Relaxed structures from a DFT study of Al(acac)I adsorbed on Al/Rh-terminated RhAl(110)

They can include metastable forms and reference structures, such as a clean host or a free molecule. Learned potentials proposed many of the starting structures, and made any amorphous part.

A slab (Al33C5H7IO2Rh32), relaxed in rev-vdW-DF2 with the first 32 atoms held:
80
Lattice="10.3569 0 0 -3.4523 9.7646 0 0 0 25" pbc="T T F"
Rh 0.863 1.221 6
Al 3.452 1.221 6
Rh 6.042 1.221 6
Al 8.631 1.221 6
Al 0 3.662 6
Rh 2.589 3.662 6
Al 5.178 3.662 6
Rh 7.768 3.662 6
Rh -0.863 6.103 6
Al 1.726 6.103 6
Rh 4.315 6.103 6
Al 6.905 6.103 6
Al -1.726 8.544 6
Rh 0.863 8.544 6
Al 3.452 8.544 6
Rh 6.042 8.544 6
Al 0 0 8.114
Rh 2.589 0 8.114
Al 5.178 0 8.114
Rh 7.768 0 8.114
Rh -0.863 2.441 8.114
Al 1.726 2.441 8.114
Rh 4.315 2.441 8.114
Al 6.905 2.441 8.114
Al -1.726 4.882 8.114
Rh 0.863 4.882 8.114
Al 3.452 4.882 8.114
Rh 6.042 4.882 8.114
Rh -2.589 7.324 8.114
Al 0 7.324 8.114
Rh 2.589 7.324 8.114
Al 5.179 7.324 8.114
Rh 0.861 1.217 10.191
Al 3.438 1.206 10.242
Rh 6.045 1.215 10.184
Rh 2.613 3.646 10.191
Al 0.015 3.669 10.248
Al 5.188 3.68 10.238
Rh 7.777 3.669 10.179
Rh -0.866 6.106 10.181
Rh 4.316 6.105 10.194
Rh 0.861 8.537 10.184
Rh 6.015 8.562 10.209
Al 8.634 1.222 10.263
Al 1.722 6.089 10.253
Al 6.908 6.109 10.257
Al -1.731 8.539 10.255
Al 3.447 8.543 10.263
Rh 4.346 2.444 12.291
Rh -0.837 2.461 12.252
Al 6.931 2.457 12.302
Rh 0.867 4.874 12.261
Rh 6.048 4.881 12.267
Rh 2.578 7.303 12.254
Rh 7.766 7.325 12.263
Rh -0.864 9.759 12.264
Rh 4.322 9.75 12.338
Al 5.191 7.304 12.419
Al -3.436 9.761 12.434
Al 1.697 9.763 12.352
Al 1.756 2.457 12.458
Al -1.705 4.905 12.46
Al 3.434 4.856 12.464
Al -0.013 7.295 12.456
Al 4.971 2.308 14.588
I 7.035 0.418 15.018
O 5.726 3.684 15.541
H 5.942 6.325 15.489
O 3.626 2.032 15.797
H 0.989 2.745 15.926
C 4.983 4.558 16.149
C 3.037 3.05 16.352
C 5.641 5.862 16.447
C 3.643 4.309 16.486
C 1.64 2.806 16.818
H 3.071 5.108 16.955
H 6.572 5.686 17.008
H 4.99 6.549 17
H 1.579 1.834 17.326
H 1.268 3.606 17.468

A slab (Al33C5H7IO2Rh32), relaxed in rev-vdW-DF2 with the first 32 atoms held:
80
Lattice="10.3569 0 0 -3.4523 9.7646 0 0 0 25" pbc="T T F"
Rh 0.863 1.221 6
Al 3.452 1.221 6
Rh 6.042 1.221 6
Al 8.631 1.221 6
Al 0 3.662 6
Rh 2.589 3.662 6
Al 5.178 3.662 6
Rh 7.768 3.662 6
Rh -0.863 6.103 6
Al 1.726 6.103 6
Rh 4.315 6.103 6
Al 6.905 6.103 6
Al -1.726 8.544 6
Rh 0.863 8.544 6
Al 3.452 8.544 6
Rh 6.042 8.544 6
Al 0 0 8.114
Rh 2.589 0 8.114
Al 5.178 0 8.114
Rh 7.768 0 8.114
Rh -0.863 2.441 8.114
Al 1.726 2.441 8.114
Rh 4.315 2.441 8.114
Al 6.905 2.441 8.114
Al -1.726 4.882 8.114
Rh 0.863 4.882 8.114
Al 3.452 4.882 8.114
Rh 6.042 4.882 8.114
Rh -2.589 7.324 8.114
Al 0 7.324 8.114
Rh 2.589 7.324 8.114
Al 5.179 7.324 8.114
Rh 0.855 1.228 10.178
Al 3.451 1.218 10.246
Rh 6.059 1.206 10.205
Al 0.017 3.686 10.232
Rh 2.589 3.663 10.186
Al 5.177 3.665 10.247
Rh 7.778 3.656 10.178
Rh -0.862 6.103 10.185
Rh 4.305 6.109 10.186
Al 6.902 6.101 10.246
Al -1.723 8.543 10.247
Rh 0.872 8.536 10.186
Rh 6.023 8.555 10.205
Al 8.619 1.204 10.258
Al 1.724 6.099 10.262
Al 3.451 8.542 10.279
Rh 6.032 4.89 12.249
Rh -0.852 9.758 12.249
Rh 4.31 2.437 12.251
Rh -0.854 2.454 12.268
Rh 0.853 4.869 12.275
Rh 2.582 7.313 12.275
Rh 7.766 7.317 12.251
Al 0.047 0.002 12.401
Al 5.163 0.006 12.416
Rh 7.778 0.014 12.369
Al 1.722 2.421 12.432
Al 6.891 2.486 12.401
Al 3.444 4.865 12.437
Al 8.614 4.872 12.43
Al -0.013 7.31 12.437
Al 5.189 7.311 12.416
Al 9.468 2.409 14.642
I 7.951 0.25 15.203
H 3.244 2.971 15.484
H -1.787 6.49 15.458
O 0.646 2.264 15.63
O 8.792 3.802 15.621
C 1.245 3.32 16.096
C -0.785 4.733 16.088
C 0.596 4.553 16.266
C 2.689 3.147 16.425
C -1.454 6.027 16.407
H 1.179 5.393 16.641
H 3.113 4.021 16.932
H -0.794 6.727 16.931
H 2.824 2.244 17.038
H 7.994 5.841 16.997

A slab (Al33C5H7IO2Rh32), relaxed in rev-vdW-DF2 with the first 32 atoms held:
80
Lattice="10.3569 0 0 -3.4523 9.7646 0 0 0 25" pbc="T T F"
Rh 0.863 1.221 6
Al 3.452 1.221 6
Rh 6.042 1.221 6
Al 8.631 1.221 6
Al 0 3.662 6
Rh 2.589 3.662 6
Al 5.178 3.662 6
Rh 7.768 3.662 6
Rh -0.863 6.103 6
Al 1.726 6.103 6
Rh 4.315 6.103 6
Al 6.905 6.103 6
Al -1.726 8.544 6
Rh 0.863 8.544 6
Al 3.452 8.544 6
Rh 6.042 8.544 6
Al 0 0 8.114
Rh 2.589 0 8.114
Al 5.178 0 8.114
Rh 7.768 0 8.114
Rh -0.863 2.441 8.114
Al 1.726 2.441 8.114
Rh 4.315 2.441 8.114
Al 6.905 2.441 8.114
Al -1.726 4.882 8.114
Rh 0.863 4.882 8.114
Al 3.452 4.882 8.114
Rh 6.042 4.882 8.114
Rh -2.589 7.324 8.114
Al 0 7.324 8.114
Rh 2.589 7.324 8.114
Al 5.179 7.324 8.114
Rh 0.867 1.215 10.173
Al 3.441 1.199 10.218
Rh 6.049 1.22 10.223
Al 0.014 3.671 10.228
Rh 2.591 3.659 10.167
Rh 7.75 3.668 10.222
Rh -0.873 6.108 10.179
Al 1.722 6.099 10.238
Rh 4.334 6.093 10.2
Al -1.728 8.543 10.241
Rh 0.87 8.547 10.199
Rh 6.025 8.551 10.18
Al 8.634 1.217 10.261
Al 5.188 3.672 10.261
Al 6.906 6.105 10.257
Al 3.446 8.553 10.261
Rh 2.587 0.003 12.243
Rh -0.787 2.464 12.218
Rh 4.281 2.452 12.241
Rh 0.859 4.885 12.246
Rh -2.586 7.332 12.248
Rh 2.588 7.296 12.236
Rh 4.363 9.736 12.343
Al 0.028 0.01 12.395
Al -1.692 4.889 12.407
Al 3.404 4.858 12.415
Rh 6.05 4.885 12.355
Al -0.001 7.317 12.412
Al 5.173 7.33 12.375
Al 5.153 0.007 12.542
Al 6.997 2.417 12.452
Al 1.762 2.462 12.493
C 7.149 0.616 14.346
O 6.861 2.059 14.305
Al 5.13 2.681 14.475
H 2.643 8.524 14.811
C 2.473 9.606 14.769
H 9.168 1.021 15.051
I 5.831 5.14 15.186
C 8.294 0.42 15.338
H 5.136 9.128 15.397
H -0.561 9.23 15.406
C 4.845 0.292 15.529
O 4.567 1.57 15.753
H 0.677 8.058 15.96
C 0.352 9.105 16.022
H 7.953 0.749 16.339
H 0.08 9.356 17.057

A slab (Al33C5H7IO2Rh32), relaxed in rev-vdW-DF2 with the first 32 atoms held:
80
Lattice="10.3569 0 0 -3.4523 9.7646 0 0 0 25" pbc="T T F"
Rh 0.863 1.221 6
Al 3.452 1.221 6
Rh 6.042 1.221 6
Al 8.631 1.221 6
Al 0 3.662 6
Rh 2.589 3.662 6
Al 5.178 3.662 6
Rh 7.768 3.662 6
Rh -0.863 6.103 6
Al 1.726 6.103 6
Rh 4.315 6.103 6
Al 6.905 6.103 6
Al -1.726 8.544 6
Rh 0.863 8.544 6
Al 3.452 8.544 6
Rh 6.042 8.544 6
Al 0 0 8.114
Rh 2.589 0 8.114
Al 5.178 0 8.114
Rh 7.768 0 8.114
Rh -0.863 2.441 8.114
Al 1.726 2.441 8.114
Rh 4.315 2.441 8.114
Al 6.905 2.441 8.114
Al -1.726 4.882 8.114
Rh 0.863 4.882 8.114
Al 3.452 4.882 8.114
Rh 6.042 4.882 8.114
Rh -2.589 7.324 8.114
Al 0 7.324 8.114
Rh 2.589 7.324 8.114
Al 5.179 7.324 8.114
Rh 0.86 1.225 10.184
Al 3.466 1.235 10.242
Rh 6.043 1.224 10.192
Rh 7.794 3.643 10.209
Rh 2.592 3.67 10.183
Rh -0.864 6.101 10.193
Rh 4.319 6.1 10.181
Al -1.736 8.525 10.24
Al 3.439 8.536 10.25
Rh 6.033 8.538 10.181
Rh 0.839 8.561 10.191
Al 8.629 1.218 10.263
Al 0.004 3.663 10.264
Al 5.183 3.666 10.255
Al 1.73 6.117 10.251
Al 6.902 6.097 10.257
Rh 2.565 0.004 12.292
Al 1.751 2.449 12.342
Rh 4.316 2.446 12.265
Rh 9.484 2.452 12.338
Rh 0.874 4.905 12.254
Rh 6.042 4.881 12.262
Rh 2.585 7.329 12.26
Rh 7.762 7.323 12.269
Rh 4.292 9.746 12.252
Al 6.888 9.744 12.315
Al 6.886 2.445 12.431
Al 8.618 4.9 12.423
Al 3.465 4.909 12.456
Al 5.158 7.302 12.459
Al 0.016 7.352 12.459
Al 1.699 9.747 12.456
Al 2.004 0.235 14.596
I -0.171 1.986 15.019
O -1.992 8.581 15.624
H -1.722 5.92 15.706
O 3.304 0.765 15.771
H 6.001 0.496 15.989
C -1.135 7.866 16.286
C 0.566 9.652 16.409
C -1.59 6.49 16.643
C 0.144 8.332 16.629
C 5.354 0.367 16.875
H 7.777 6.538 17.119
H 0.814 7.657 17.158
H 5.252 1.357 17.34
H -0.88 5.964 17.29
H 2.384 9.43 17.566

A slab (Al33C5H7IO2Rh32), relaxed in rev-vdW-DF2 with the first 32 atoms held:
80
Lattice="10.3569 0 0 -3.4523 9.7646 0 0 0 25" pbc="T T F"
Rh 0.863 1.221 6
Al 3.452 1.221 6
Rh 6.042 1.221 6
Al 8.631 1.221 6
Al 0 3.662 6
Rh 2.589 3.662 6
Al 5.178 3.662 6
Rh 7.768 3.662 6
Rh -0.863 6.103 6
Al 1.726 6.103 6
Rh 4.315 6.103 6
Al 6.905 6.103 6
Al -1.726 8.544 6
Rh 0.863 8.544 6
Al 3.452 8.544 6
Rh 6.042 8.544 6
Al 0 0 8.114
Rh 2.589 0 8.114
Al 5.178 0 8.114
Rh 7.768 0 8.114
Rh -0.863 2.441 8.114
Al 1.726 2.441 8.114
Rh 4.315 2.441 8.114
Al 6.905 2.441 8.114
Al -1.726 4.882 8.114
Rh 0.863 4.882 8.114
Al 3.452 4.882 8.114
Rh 6.042 4.882 8.114
Rh -2.589 7.324 8.114
Al 0 7.324 8.114
Rh 2.589 7.324 8.114
Al 5.179 7.324 8.114
Rh 0.862 1.219 10.185
Al 3.455 1.222 10.246
Rh 6.053 1.214 10.185
Al -0.017 3.637 10.232
Rh 2.58 3.667 10.177
Al 5.181 3.659 10.246
Rh 7.769 3.66 10.186
Rh -0.854 6.094 10.179
Rh 4.298 6.117 10.205
Al 6.907 6.105 10.247
Al -1.729 8.544 10.247
Rh 0.882 8.532 10.205
Rh 6.033 8.551 10.186
Al 8.634 1.224 10.262
Al 1.738 6.119 10.258
Al 3.454 8.546 10.279
Rh 4.326 2.433 12.248
Rh 7.758 7.329 12.25
Rh 2.592 0.006 12.252
Rh 7.776 0.01 12.275
Rh -0.852 2.453 12.274
Rh 0.854 4.87 12.269
Rh 6.048 4.886 12.251
Al 0.014 0.012 12.438
Al 5.169 0.012 12.415
Al 1.744 2.451 12.423
Al 6.914 2.458 12.437
Al 3.467 4.838 12.397
Al -1.721 4.901 12.439
Al -0.046 7.32 12.404
Rh 2.58 7.309 12.37
Al 5.195 7.317 12.417
Al 0.934 4.885 14.643
I 2.4 7.08 15.203
H 2.028 0.834 15.403
O 1.694 3.512 15.592
H 7.21 4.137 15.554
O -0.584 4.948 15.663
C 0.969 2.543 16.069
C -1.124 3.859 16.125
C -0.415 2.656 16.274
C 1.702 1.279 16.364
C 7.788 3.962 16.48
H 9.406 1.788 16.652
H 1.087 0.55 16.903
H 2.619 1.503 16.929
H 7.41 3.058 16.973
H 7.625 4.842 17.119

A slab (Al33C5H7IO2Rh32), relaxed in rev-vdW-DF2 with the first 32 atoms held:
80
Lattice="10.3569 0 0 -3.4523 9.7646 0 0 0 25" pbc="T T F"
Rh 0.863 1.221 6
Al 3.452 1.221 6
Rh 6.042 1.221 6
Al 8.631 1.221 6
Al 0 3.662 6
Rh 2.589 3.662 6
Al 5.178 3.662 6
Rh 7.768 3.662 6
Rh -0.863 6.103 6
Al 1.726 6.103 6
Rh 4.315 6.103 6
Al 6.905 6.103 6
Al -1.726 8.544 6
Rh 0.863 8.544 6
Al 3.452 8.544 6
Rh 6.042 8.544 6
Al 0 0 8.114
Rh 2.589 0 8.114
Al 5.178 0 8.114
Rh 7.768 0 8.114
Rh -0.863 2.441 8.114
Al 1.726 2.441 8.114
Rh 4.315 2.441 8.114
Al 6.905 2.441 8.114
Al -1.726 4.882 8.114
Rh 0.863 4.882 8.114
Al 3.452 4.882 8.114
Rh 6.042 4.882 8.114
Rh -2.589 7.324 8.114
Al 0 7.324 8.114
Rh 2.589 7.324 8.114
Al 5.179 7.324 8.114
Rh 0.883 1.212 10.209
Rh 6.021 1.233 10.187
Al 8.624 1.221 10.238
Rh 2.608 3.646 10.187
Al -0.008 3.674 10.238
Rh 7.759 3.665 10.189
Rh -0.881 6.117 10.184
Al 1.73 6.096 10.237
Rh 4.321 6.096 10.188
Al 6.895 6.089 10.242
Al 3.467 8.541 10.238
Rh 6.061 8.532 10.185
Rh 0.849 8.561 10.208
Al 3.448 1.214 10.255
Al 5.18 3.664 10.267
Al -1.719 8.555 10.285
Rh 7.764 0.003 12.234
Rh 9.477 2.46 12.246
Rh 0.867 4.879 12.233
Rh 2.613 7.314 12.245
Rh 4.276 2.388 12.3
Rh 6.052 4.897 12.273
Rh -2.585 7.331 12.316
Al 10.299 0.029 12.382
Al 6.906 2.433 12.411
Al 1.657 2.486 12.399
Al 3.444 4.882 12.412
Al 0.05 7.277 12.375
Al 1.792 9.715 12.4
Rh -0.872 9.752 12.436
Al -1.708 4.908 12.481
Al 5.196 7.349 12.481
Al -1.89 8.282 14.366
I 3.584 1.377 14.766
O -0.672 7.599 15.548
O -2.858 9.139 15.657
H 1.637 7.788 16.839
C -0.471 7.975 16.768
C -2.489 9.387 16.872
H 0.064 1.526 17.116
H 0.765 6.328 17.307
C 0.764 7.424 17.404
C -1.331 8.848 17.45
H 9.391 0.173 17.586
C 0.067 0.55 17.628
H 0.859 7.711 18.457
H -1.089 9.12 18.476
H 0.379 0.681 18.669
